Relaxed point defects in YGa6Sb3Se6 (P63mc)

Each is one defect in a periodic cell, named by the atoms that it adds and removes. Nearby atoms may have rearranged, and its site needn't be the most stable one. Unless it was free, the lattice is the bulk crystal's, which may come from another functional.

One Se vacancy (Ga24Sb12Se23Y4, charge +2), loosely relaxed in r2SCAN+rVV10:
63
Lattice="6.155 -10.6607 0 -6.155 -10.6607 0 0 0 -13.6436" pbc="T T T"
Ga -1.889 -8.219 -13.612
Ga 1.86 -8.225 -13.591
Ga 0.012 -4.935 -13.588
Y -0.2 -14.146 -13.248
Sb 0.014 -18.882 -11.286
Se -0.02 -12.025 -11.259
Sb 4.061 -11.966 -11.291
Se -1.936 -15.31 -11.22
Sb -4 -11.889 -11.247
Se 1.89 -8.505 -11.201
Se -1.88 -8.403 -11.213
Se 0.133 -4.822 -11.198
Ga 3.977 -9.449 -10.452
Ga -3.92 -9.387 -10.418
Ga 0.052 -2.561 -10.411
Ga -1.93 -13.088 -10.177
Ga -0.52 -16.729 -10.008
Ga 1.899 -12.545 -10.028
Y 0.031 -7.097 -9.511
Se 0.273 -16.534 -7.851
Se -1.898 -12.908 -7.811
Se 1.966 -12.948 -7.753
Sb -3.94 -9.41 -7.813
Se 0.026 -9.399 -7.764
Sb 3.998 -9.397 -7.827
Sb 0.017 -2.535 -7.814
Se -1.941 -5.989 -7.691
Se 2.009 -5.979 -7.703
Ga 0.041 -18.859 -7.028
Ga -3.985 -11.917 -7.049
Ga 4.047 -11.892 -7.007
Ga -1.845 -8.231 -6.764
Ga 1.895 -8.222 -6.772
Ga 0.03 -4.932 -6.765
Y -0.081 -14.23 -6.075
Sb -0.012 -18.787 -4.417
Se 1.969 -15.349 -4.364
Sb -4.02 -11.871 -4.437
Se -0.003 -11.915 -4.395
Sb 3.993 -11.899 -4.4
Se 1.861 -8.469 -4.39
Se -1.885 -8.411 -4.373
Se 0.089 -4.788 -4.378
Se -2.008 -15.346 -4.262
Ga -3.975 -9.363 -3.635
Ga 3.961 -9.381 -3.645
Ga 0.003 -2.504 -3.638
Ga -1.92 -13.057 -3.464
Ga 0.009 -16.385 -3.39
Ga 1.881 -13.102 -3.432
Y 0.004 -7.066 -2.704
Se -1.959 -12.728 -1.068
Se 0.105 -16.529 -0.978
Se 1.899 -12.968 -1.016
Sb -4.01 -9.374 -1.009
Se -0.011 -9.38 -0.95
Sb 3.932 -9.409 -1.024
Sb -0.029 -2.545 -1.022
Se -1.976 -5.967 -0.86
Se 1.988 -5.981 -0.868
Ga -0.05 -18.836 -0.266
Ga 3.958 -11.925 -0.281
Ga -4.087 -11.87 -0.223

One Se vacancy (Ga24Sb12Se23Y4), relaxed in r2SCAN+rVV10:
63
Lattice="6.155 -10.6607 0 -6.155 -10.6607 0 0 0 -13.6436" pbc="T T T"
Ga -1.883 -8.215 -13.612
Ga 1.883 -8.227 -13.606
Ga 0.016 -4.921 -13.599
Y -0.227 -14.147 -13.103
Sb 0.036 -18.63 -11.193
Se 0.064 -12.044 -11.175
Sb 3.843 -12.045 -11.196
Sb -4.022 -11.86 -11.244
Se 1.882 -8.454 -11.214
Se -1.914 -8.342 -11.209
Se 0.1 -4.788 -11.206
Se -1.866 -15.336 -11.071
Ga -3.994 -9.339 -10.462
Ga -0.038 -2.483 -10.48
Ga 3.98 -9.402 -10.448
Ga 0.373 -16.037 -10.227
Ga 1.751 -13.601 -10.223
Ga -1.913 -13.063 -10.224
Y 0.035 -7.073 -9.531
Sb -0.005 -2.525 -7.851
Se 0.119 -16.507 -7.822
Se 1.884 -12.961 -7.849
Se -1.918 -12.911 -7.812
Sb -3.988 -9.404 -7.836
Se 0.004 -9.373 -7.766
Sb 3.98 -9.424 -7.817
Se -1.959 -5.967 -7.723
Se 1.998 -5.975 -7.692
Ga 0.002 -18.801 -7.059
Ga 3.953 -11.964 -7.057
Ga -3.99 -11.918 -7.068
Ga -1.89 -8.213 -6.802
Ga 1.892 -8.221 -6.773
Ga 0.015 -4.917 -6.782
Y 0.012 -14.256 -6.145
Sb -0.01 -18.789 -4.424
Sb -4.012 -11.882 -4.446
Se 0.017 -11.945 -4.361
Sb 3.959 -11.912 -4.42
Se -1.912 -8.365 -4.399
Se 1.896 -8.427 -4.375
Se 0.014 -4.782 -4.384
Se 1.984 -15.356 -4.296
Se -1.978 -15.35 -4.3
Ga -3.978 -9.371 -3.639
Ga 3.985 -9.4 -3.616
Ga -0.013 -2.484 -3.64
Ga -1.91 -13.085 -3.467
Ga 0.008 -16.389 -3.366
Ga 1.883 -13.126 -3.355
Y 0.01 -7.07 -2.722
Se -1.988 -12.836 -1.06
Se 0.035 -16.523 -0.956
Se 1.918 -13.029 -0.951
Sb -4.001 -9.373 -1.011
Se -0.005 -9.378 -0.954
Sb 3.978 -9.437 -0.978
Sb -0.036 -2.522 -1.018
Se -1.964 -5.969 -0.885
Se 1.986 -5.98 -0.887
Ga -0.014 -18.825 -0.165
Ga 3.949 -11.951 -0.168
Ga -4.064 -11.872 -0.218

One Se vacancy (Ga24Sb12Se23Y4, charge -2), relaxed in r2SCAN+rVV10:
63
Lattice="6.155 -10.6607 0 -6.155 -10.6607 0 0 0 -13.6436" pbc="T T T"
Ga -1.918 -8.185 -13.591
Ga 1.887 -8.212 -13.6
Ga -0.015 -4.889 -13.575
Y -0.042 -14.241 -12.883
Sb 0.071 -18.872 -11.232
Se 0.051 -11.964 -11.214
Sb 4.062 -11.928 -11.233
Se 1.934 -8.374 -11.2
Se -2.014 -8.214 -11.191
Se -0.067 -4.743 -11.183
Se -1.889 -15.392 -11.112
Se 2.006 -15.362 -11.143
Sb -3.666 -12.067 -11.069
Ga 4.007 -9.408 -10.459
Ga -3.92 -9.534 -10.404
Ga 0.15 -2.424 -10.412
Ga 0.046 -16.464 -10.203
Ga 1.935 -13.093 -10.242
Ga -1.419 -13.317 -9.554
Y 0.005 -7.053 -9.556
Se -0.044 -16.554 -7.796
Se 1.865 -12.951 -7.838
Sb -3.946 -9.637 -7.767
Sb 4.006 -9.44 -7.824
Sb 0.125 -2.431 -7.775
Se -0.029 -9.349 -7.747
Se -2 -5.971 -7.747
Se 1.931 -5.957 -7.683
Ga 0.075 -18.888 -7.054
Ga -3.415 -12.358 -7.135
Ga 3.991 -11.983 -7.074
Ga -1.974 -8.21 -6.806
Ga 1.903 -8.221 -6.802
Ga -0.064 -4.843 -6.802
Y -0.378 -14.027 -6.464
Se 1.713 -15.206 -4.608
Sb -4.072 -11.849 -4.501
Sb -0.023 -18.783 -4.425
Se -2.101 -15.279 -4.4
Se -0.147 -11.896 -4.434
Sb 3.938 -11.903 -4.432
Se 1.903 -8.353 -4.393
Se -2.029 -8.234 -4.38
Se -0.165 -4.743 -4.387
Ga -4.015 -9.402 -3.578
Ga 3.966 -9.395 -3.641
Ga -0.015 -2.445 -3.593
Ga -0.105 -16.331 -3.487
Ga 1.772 -13.06 -3.488
Ga -2.036 -13.05 -3.402
Y -0.016 -7.041 -2.737
Se 0.072 -16.51 -1.062
Se 1.911 -12.998 -1.061
Se -1.929 -12.982 -0.999
Sb 3.977 -9.416 -1.007
Sb 0.028 -2.484 -0.965
Sb -3.989 -9.444 -0.949
Se -0.023 -9.342 -0.93
Se 1.953 -5.964 -0.877
Se -1.979 -5.948 -0.897
Ga 0 -18.793 -0.225
Ga 3.944 -11.951 -0.229
Ga -3.92 -11.955 -0.055

One Se vacancy (Ga24Sb12Se23Y4, charge -1, atomic moments summing to 0.5 μB), relaxed in r2SCAN+rVV10:
63
Lattice="6.155 -10.6607 0 -6.155 -10.6607 0 0 0 -13.6436" pbc="T T T"
Ga 1.891 -8.252 -13.596
Ga -1.882 -8.225 -13.602
Ga 0.051 -4.928 -13.602
Y -0.194 -14.186 -13.033
Sb -0.013 -18.578 -11.161
Sb 3.772 -12.147 -11.177
Se 0.046 -11.98 -11.199
Sb -4.051 -11.849 -11.225
Se 1.912 -8.447 -11.208
Se -1.933 -8.349 -11.203
Se 0.18 -4.811 -11.209
Se -1.902 -15.284 -11.05
Ga 4.02 -9.503 -10.524
Ga -4.052 -9.309 -10.481
Ga -0.066 -2.51 -10.489
Ga 0.409 -15.961 -10.306
Ga 1.662 -13.594 -10.165
Ga -1.911 -13.019 -10.228
Y 0.048 -7.105 -9.542
Se 0.168 -16.451 -7.881
Sb 3.999 -9.405 -7.865
Se -1.901 -12.866 -7.809
Se 1.885 -12.886 -7.814
Sb -4.011 -9.392 -7.844
Sb -0.007 -2.528 -7.849
Se 0.009 -9.383 -7.749
Se -1.951 -5.971 -7.742
Se 1.997 -5.983 -7.689
Ga -0.011 -18.738 -7.101
Ga -3.992 -11.912 -7.074
Ga 3.971 -11.918 -7.055
Ga -1.899 -8.218 -6.818
Ga 1.916 -8.24 -6.778
Ga 0.017 -4.922 -6.783
Y 0.018 -14.244 -6.175
Sb -0.019 -18.78 -4.451
Sb -4.002 -11.882 -4.444
Sb 3.979 -11.913 -4.417
Se 1.922 -8.419 -4.371
Se -1.941 -8.331 -4.408
Se -0.013 -4.79 -4.379
Se -1.972 -15.34 -4.324
Se 1.978 -15.347 -4.307
Se 0.012 -11.936 -4.338
Ga -3.995 -9.364 -3.642
Ga 4.002 -9.41 -3.594
Ga 0 -2.49 -3.623
Ga 0.004 -16.388 -3.37
Ga -1.903 -13.089 -3.445
Ga 1.89 -13.12 -3.36
Y 0.015 -7.092 -2.726
Se 0.076 -16.529 -0.964
Se -2.052 -12.993 -1.03
Se 1.901 -13.037 -0.96
Sb 3.997 -9.46 -0.952
Sb -4.002 -9.379 -1.009
Se -0.008 -9.394 -0.951
Sb -0.037 -2.519 -0.999
Se -1.94 -5.976 -0.878
Se 1.998 -6.012 -0.905
Ga -4.051 -11.876 -0.2
Ga -0.007 -18.821 -0.124
Ga 3.926 -11.986 -0.141

One Se vacancy (Ga24Sb12Se23Y4, charge +1, atomic moments summing to 0.5 μB), loosely relaxed in r2SCAN+rVV10:
63
Lattice="6.155 -10.6607 0 -6.155 -10.6607 0 0 0 -13.6436" pbc="T T T"
Ga -1.877 -8.217 -13.608
Ga 1.875 -8.228 -13.606
Ga 0.033 -4.928 -13.596
Y -0.196 -14.135 -13.143
Sb -4.034 -11.851 -11.253
Sb 0.002 -18.756 -11.249
Se -1.949 -15.298 -11.153
Se 0.011 -12.01 -11.192
Sb 3.951 -11.989 -11.245
Se 1.86 -8.487 -11.216
Se -1.867 -8.435 -11.209
Se 0.143 -4.802 -11.204
Ga 0 -2.517 -10.452
Ga 3.944 -9.417 -10.437
Ga -3.97 -9.342 -10.443
Ga -0.005 -16.331 -10.171
Ga 1.842 -13.217 -10.167
Ga -1.943 -13.048 -10.205
Y 0.028 -7.077 -9.515
Se 0.212 -16.52 -7.811
Se -1.959 -12.995 -7.81
Se 1.879 -12.913 -7.797
Sb -3.966 -9.404 -7.826
Se 0.004 -9.386 -7.767
Sb 3.975 -9.419 -7.819
Sb 0.004 -2.527 -7.834
Se -1.951 -5.969 -7.701
Se 2.005 -5.985 -7.695
Ga 0.008 -18.833 -7.057
Ga -3.989 -11.913 -7.054
Ga 3.986 -11.943 -7.042
Ga -1.874 -8.214 -6.779
Ga 1.884 -8.227 -6.768
Ga 0.03 -4.921 -6.774
Y -0.029 -14.244 -6.096
Sb -0.019 -18.778 -4.429
Sb -4.004 -11.862 -4.437
Se 0.022 -11.928 -4.371
Sb 3.984 -11.912 -4.416
Se -1.881 -8.405 -4.385
Se 1.875 -8.446 -4.378
Se 0.054 -4.781 -4.382
Se 1.976 -15.362 -4.311
Se -1.996 -15.34 -4.274
Ga 3.97 -9.395 -3.637
Ga -3.978 -9.348 -3.644
Ga 0.01 -2.488 -3.643
Ga -1.904 -13.063 -3.454
Ga -0.001 -16.385 -3.363
Ga 1.893 -13.12 -3.39
Y 0.008 -7.059 -2.71
Se -1.948 -12.77 -1.054
Se 0.035 -16.516 -0.953
Se 1.928 -13.022 -0.981
Sb -3.996 -9.365 -1.017
Se -0.005 -9.378 -0.962
Sb 3.962 -9.427 -1.005
Sb -0.021 -2.531 -1.023
Se -1.963 -5.964 -0.858
Se 2.002 -5.984 -0.884
Ga -0.026 -18.829 -0.224
Ga -4.06 -11.868 -0.23
Ga 3.963 -11.94 -0.224
